Computed properties of Ca2ScAl2Se6 (C2)

Ca2ScAl2Se6 was derived from Ca2Sc3S6 (C2/m; itself a constructed crystal) by replacing S by Se, then replacing 66.7% of the Sc by Al in an ordered pattern.

r2SCAN: meta-GGA DFT, gave the structure
PBEsol: plane-wave DFT, relaxed for itself
PET-MAD-S 1.6: machine-learned potential, relaxed for itself

Computing times, on virtual CPUs of a shared AMD EPYC server
Method | k-points | One run
r2SCAN | 6×6×5 | 2.7 min on 1 CPU
PBEsol | 6×6×5 | 96 s on 1 CPU
PET-MAD-S 1.6 | n/a | under 1 s on 1 CPU
One run is the wall time to compute the 11-atom cell from scratch, at fixed geometry with those k-points, plus any analysis of its bands, orbitals and charges, which differs between methods.

The density of states is a broadened average over interpolated bands, and can be 20% or more from the value at the Fermi level itself.

data_Ca2ScAl2Se6
_symmetry_space_group_name_H-M 'C2'
_symmetry_Int_Tables_number 5
_cell_length_a 6.733
_cell_length_b 11.687
_cell_length_c 7.02
_cell_angle_alpha 90
_cell_angle_beta 108.97
_cell_angle_gamma 90
loop_
_atom_site_label
_atom_site_fract_x
_atom_site_fract_y
_atom_site_fract_z
Se1 0.2484 0.4969 0.7087
Se2 0.2312 0.1685 0.7164
Se3 0.2549 0.3381 0.2803
Ca1 0 0.1664 0
Ca2 0 0.8323 0
Al1 0 0.9972 0.5
Al2 0 0.3275 0.5
Sc1 0 0.6697 0.5

At 0 K, PBEsol finds no imaginary vibration at the zone centre. Its r2SCAN energy of mixing from Ca2Sc3Se6 and Ca2Al3Se6 in the C2/m structure is +6 meV/atom.

Property | Method and value
Formation energy (eV/atom) | r2SCAN gives −1.539, PBEsol gives −1.363, PET-MAD-S 1.6 gives −1.572
Volume per atom (Å³) | r2SCAN gives 23.74, PBEsol gives 23.10, PET-MAD-S 1.6 gives 23.72
Bulk modulus (GPa) | r2SCAN gives 52, PBEsol gives 52, PET-MAD-S 1.6 gives 53
Density of states within 0.4 eV of E_F (states/eV per atom) | r2SCAN gives 0.33, PBEsol gives 0.33

It has no band gap in r2SCAN, and the states at the Fermi level are mainly Sc d and Al s.